Relaxed structures: Ia-3 La2O3(110) on P-43m Cu3TaS4(110)

1 cell of La2O3(110) on 2 of Cu3TaS4(110), with [1-1-1] along [1-11]; the film is strained by −3.9% and −3.9% in the plane and +4.3% along its normal. The learned potential PET-MAD placed the film on the substrate, for up to three pairs of terminations. DFT then relaxed up to 6 Å on each side of the interface, with the rest of the substrate held and the rest of the film rigid, and the same atoms of each slab alone.

The strained slab of Ia-3 La2O3(110) alone (40 La and 60 O atoms), relaxed in r2SCAN+rVV10:
100
Lattice="5.4481 7.7047 0 -5.4481 7.7047 0 0 0 33.6" pbc="T T F"
La 1.26 4.706 7.248
O 2.382 10.204 7.221
O 2.721 6.504 7.271
O -3.442 6.275 7.429
O 0.192 2.698 7.47
La -4.259 8.329 7.527
La 1.106 8.333 7.462
La 1.018 11.939 7.715
O -0.505 10.021 7.755
O -0.143 6.274 7.861
La -1.588 2.404 9.057
O 2.122 4.367 9.349
O 5.187 8.067 9.265
O -2.901 8.484 9.333
La -1.889 6.359 9.431
La 3.501 6.412 9.482
O -2.914 4.27 9.581
O 2.122 8.447 9.582
O -0.311 12.437 9.652
La -1.608 10.413 9.775
O -0.56 2.686 11.329
O -0.294 6.388 11.271
La -4.445 8.482 11.309
O -0.06 10.098 11.541
La 1.076 4.47 11.568
O -3.215 6.522 11.612
La 1.119 12.146 11.579
O 2.729 6.244 11.789
La 1.171 8.147 11.834
O -3.012 10.228 11.886
La -1.634 6.223 13.386
O 0.08 0.493 13.528
O -2.942 4.179 13.54
O -0.375 12.343 13.508
La -1.267 2.536 13.655
La -1.386 10.241 13.659
O 0.073 4.598 13.788
O -0.374 8.147 13.805
O 2.506 8.606 13.775
La 3.824 6.561 13.927
O -2.97 10.243 15.448
O -2.718 6.546 15.528
La 1.174 12.332 15.477
O 2.248 6.26 15.685
La -4.349 8.319 15.748
La 1.1 8.321 15.746
O -0.051 10.384 15.805
O -0.529 2.391 15.967
La 1.028 4.307 16.018
O -0.28 14.105 16.042
La -1.624 10.08 17.565
O -0.303 8.039 17.715
O 2.573 8.492 17.688
O 2.121 12.043 17.707
La -1.977 6.402 17.84
La 3.585 6.399 17.835
O 2.574 4.299 17.983
O -0.307 4.756 17.954
O -3.325 8.448 17.971
La -1.616 2.712 18.106
O -0.282 14.086 19.631
La 1.037 8.486 19.651
O -0.533 10.394 19.706
O -0.051 2.404 19.868
La 1.101 4.463 19.927
La 1.102 12.173 19.927
O 2.242 6.528 19.986
O -2.715 6.248 20.143
La -4.287 8.153 20.2
O 2.479 10.259 20.22
La 3.842 6.226 21.743
O -0.382 4.626 21.843
O 0.055 8.167 21.846
O 2.525 4.169 21.855
La -1.395 2.524 22.005
La -1.263 10.246 22.002
O -2.925 8.599 22.114
La -1.642 6.55 22.24
O 5.089 8.149 22.166
O 0.119 12.308 22.164
La 1.169 4.576 23.782
O 2.48 10.212 23.828
O 2.724 6.499 23.861
O -0.106 2.672 24.142
O -3.125 6.281 24.108
La 1.094 8.307 24.05
La -4.337 8.349 24.161
O -0.565 10.108 24.326
O -0.264 6.369 24.397
La 1.037 12.038 24.446
O 4.984 7.961 25.78
La 3.746 9.974 25.846
O 2.157 4.221 25.905
O -2.688 8.44 26.031
La -1.797 6.371 26.056
La 3.411 6.377 26.102
O -2.63 4.351 26.216
O 2.043 8.379 26.184
O -0.417 12.387 26.189
La -1.666 10.462 26.345

The interface (30 Cu, 40 La, 60 O, 40 S and 10 Ta atoms), relaxed in r2SCAN+rVV10:
180
Lattice="5.4481 7.7047 0 -5.4481 7.7047 0 0 0 53.76" pbc="T T F"
S -1.277 4.212 6.964
S -1.277 11.917 6.964
Cu -2.478 6 7.415
Cu 2.97 6 7.415
S 1.366 2.035 8.823
Ta -2.707 3.852 8.779
S 1.366 9.74 8.823
Ta -2.707 11.557 8.779
Cu 0.016 3.923 8.878
Cu 0.016 11.628 8.878
S -4.046 5.798 8.965
S 1.402 5.798 8.965
S -1.412 3.804 10.695
Cu -2.795 9.622 10.74
Cu 2.653 9.622 10.74
S -1.412 11.508 10.695
Cu -2.67 5.724 10.816
Cu 2.778 5.724 10.816
S -1.395 7.703 10.815
S 4.054 7.703 10.815
Cu 0 0 12.694
S -4.057 5.819 12.694
S 1.391 5.819 12.694
Ta -2.724 7.705 12.694
Cu 0 7.705 12.694
Ta 2.724 7.705 12.694
S -4.057 9.59 12.694
S 1.391 9.59 12.694
Cu -2.724 5.779 14.62
Cu 2.724 5.779 14.62
S -1.391 7.705 14.58
S 4.057 7.705 14.58
Cu -2.724 9.631 14.62
Cu 2.724 9.631 14.62
S -1.391 3.852 14.661
S -1.391 11.557 14.661
S 1.391 1.967 16.547
Ta -2.724 3.852 16.547
Cu 0 3.852 16.547
Ta 2.724 3.852 16.547
S -4.057 5.738 16.547
S 1.391 5.738 16.547
S 1.391 9.672 16.547
Cu 0 11.557 16.547
S -1.391 3.852 18.432
S -1.391 11.557 18.432
Cu -2.724 5.779 18.473
Cu 2.724 5.779 18.473
S -1.391 7.705 18.513
S 4.057 7.705 18.513
Cu -2.724 9.631 18.473
Cu 2.724 9.631 18.473
Cu 0 0 20.399
S -4.057 5.819 20.399
S 1.391 5.819 20.399
Ta -2.724 7.705 20.399
Cu 0 7.705 20.399
Ta 2.724 7.705 20.399
S -4.057 9.59 20.399
S 1.391 9.59 20.399
S -1.412 3.838 22.341
Cu -2.709 5.763 22.332
Cu 2.767 5.767 22.291
S -1.383 7.699 22.279
S 4.062 7.71 22.281
Cu -2.73 9.615 22.31
Cu 2.687 9.626 22.345
S -1.375 11.545 22.296
Cu 0.05 3.874 24.142
Cu 0.059 11.61 24.143
S 1.392 1.981 24.206
S 1.436 5.777 24.215
Ta -2.705 11.542 24.191
Ta -2.653 3.837 24.292
S -3.932 5.771 24.335
S 1.407 9.711 24.298
Cu 2.724 5.788 26.041
S -1.351 11.679 25.979
S -1.229 3.884 26.083
Cu -2.579 5.679 26.264
O 2.667 6.353 27.814
O -3.356 6.275 27.898
La 1.233 8.335 27.892
La 0.843 11.869 27.905
O 1.824 2.634 28.014
La -4.429 8.339 27.973
O -0.361 9.913 28.195
La 0.809 4.67 28.294
O 2.404 10.401 28.33
O -0.274 6.713 28.374
O 4.933 8.285 29.675
La -1.907 10.353 29.766
O -0.245 12.341 29.853
O -0.753 4.303 30.001
La -1.88 6.371 29.986
O -3.145 8.36 29.994
La 3.532 6.397 30.064
O 2.13 4.518 30.314
O 1.928 8.139 30.25
La 3.475 10.048 30.354
La -4.617 8.108 31.863
O -3.337 6.076 32.01
O -0.466 6.536 31.984
O -0.941 10.073 32.007
La 0.559 4.452 32.143
La 0.445 12.138 32.155
O -0.412 2.336 32.305
O 4.563 6.521 32.272
O 2.106 10.5 32.283
La 0.795 8.457 32.379
O 2.15 4.427 33.929
La -1.994 6.516 33.957
O -3.55 8.435 34.009
O 2.38 8.149 34.165
La -1.919 10.208 34.228
La 3.529 10.21 34.226
O -0.769 4.569 34.285
O -0.291 11.984 34.448
La 3.601 6.196 34.498
O -0.54 8.29 34.523
La 0.804 4.264 36.045
O -0.517 2.223 36.196
O -2.941 6.227 36.187
O 2.055 10.381 36.168
La -4.291 8.291 36.32
La 1.043 8.288 36.315
O -0.512 14.35 36.435
O 2.054 6.188 36.463
O -2.943 10.337 36.451
La 0.796 12.306 36.587
La -1.856 2.67 38.131
O -0.538 8.27 38.111
O -0.287 4.578 38.186
O -0.768 11.998 38.348
La -1.922 6.357 38.407
La 3.528 6.352 38.407
O 2.386 8.417 38.467
O -3.553 8.137 38.624
La -1.981 10.042 38.68
O 2.149 12.148 38.7
La 0.814 8.113 40.225
O -0.445 14.232 40.346
O -0.9 2.382 40.367
O 2.122 6.068 40.379
La 0.447 4.425 40.493
La 0.566 12.13 40.497
O -0.893 6.487 40.626
O -0.446 10.036 40.643
O -3.326 10.495 40.613
La -4.644 8.45 40.766
La 3.455 6.518 42.307
O 1.906 8.437 42.34
O 2.186 12.158 42.261
O -3.064 8.151 42.531
La -1.944 10.228 42.563
La 3.549 10.204 42.584
O -0.771 12.278 42.6
O -0.267 4.283 42.826
La -1.826 6.203 42.822
O 4.919 8.286 42.876
La 0.784 11.981 44.353
O 2.487 6.216 44.534
O -0.518 9.944 44.484
La 1.104 8.256 44.629
O -3.357 10.402 44.55
La -4.403 8.322 44.712
O -3.371 6.196 44.816
O 2.494 10.302 44.783
O -0.566 6.598 44.883
La 0.749 4.538 45.082
O 4.79 8.402 46.302
La -1.818 10.441 46.415
O -0.278 12.361 46.381
La 3.527 6.331 46.622
La -2.016 6.356 46.631
O -1.055 4.281 46.7
O -2.808 8.406 46.708
O 1.879 8.169 46.834
O 2.236 4.459 46.884
La 3.338 9.962 46.901

The strained slab of Ia-3 La2O3(110) alone (40 La and 60 O atoms), relaxed in r2SCAN+rVV10:
100
Lattice="5.4481 7.7047 0 -5.4481 7.7047 0 0 0 33.6" pbc="T T F"
La 0.859 11.896 7.238
O 1.848 2.618 7.352
O 2.573 6.279 7.375
O -0.369 9.971 7.385
La -4.418 8.287 7.545
La 1.252 8.286 7.456
O -3.548 6.213 7.561
La 0.888 4.684 7.738
O 2.464 10.439 7.66
O -0.315 6.707 7.817
La -1.84 10.336 9.126
O 4.914 8.295 9.196
O -0.227 12.252 9.25
La -1.918 6.311 9.422
O -0.709 4.286 9.45
La 3.557 6.353 9.501
O -3.116 8.386 9.478
O 2.17 4.452 9.749
O 1.928 8.159 9.709
La 3.477 10.075 9.798
La -4.614 8.1 11.339
O -0.451 6.515 11.434
O -0.929 10.055 11.427
O -3.337 6.059 11.469
La 0.578 4.435 11.584
La 0.443 12.116 11.586
O -0.421 2.33 11.747
O 4.578 6.493 11.729
O 2.116 10.49 11.729
La 0.797 8.441 11.842
O 2.165 4.412 13.375
La -1.979 6.502 13.403
O -3.535 8.42 13.454
O 2.395 8.134 13.611
O -0.754 4.554 13.731
La -1.905 10.193 13.674
La 3.543 10.195 13.672
La 3.615 6.181 13.944
O -0.276 11.97 13.893
O -0.525 8.275 13.968
La 0.819 4.25 15.491
O -0.502 2.208 15.642
O -2.926 6.213 15.633
O 2.07 10.367 15.614
La -4.277 8.276 15.766
La 1.058 8.273 15.761
O 2.069 6.173 15.909
O -2.929 10.322 15.897
O -0.498 14.335 15.88
La 0.811 12.291 16.032
La -1.842 2.655 17.577
O -0.272 4.563 17.632
O -0.523 8.256 17.557
O -0.754 11.983 17.794
La -1.907 6.343 17.853
La 3.542 6.337 17.853
O 2.401 8.402 17.912
O -3.538 8.122 18.07
La -1.967 10.027 18.126
O 2.163 12.133 18.146
La 0.828 8.098 19.671
O -0.885 2.368 19.812
O 2.137 6.054 19.825
O -0.43 14.217 19.792
La 0.462 4.41 19.939
La 0.581 12.116 19.943
O -0.879 6.472 20.072
O -0.432 10.021 20.089
O -3.311 10.48 20.059
La -4.63 8.435 20.212
O 2.201 12.143 21.707
La 3.469 6.503 21.753
O 1.921 8.422 21.786
O -3.049 8.136 21.977
La -1.93 10.213 22.009
La 3.563 10.189 22.029
O -0.757 12.263 22.046
O -0.252 4.268 22.272
La -1.812 6.189 22.268
O 4.934 8.271 22.322
La 0.799 11.967 23.799
O -0.503 9.93 23.93
O 2.501 6.201 23.98
O -3.342 10.387 23.996
La 1.118 8.241 24.075
La -4.388 8.307 24.158
O 2.508 10.287 24.229
O -3.356 6.181 24.262
O -0.551 6.584 24.328
La 0.763 4.523 24.528
O 4.804 8.387 25.748
O -0.263 12.346 25.827
La -1.803 10.426 25.861
O -1.041 4.266 26.146
La -2.001 6.341 26.077
La 3.541 6.317 26.067
O -2.794 8.392 26.154
O 2.25 4.444 26.33
O 1.894 8.154 26.28
La 3.353 9.948 26.347
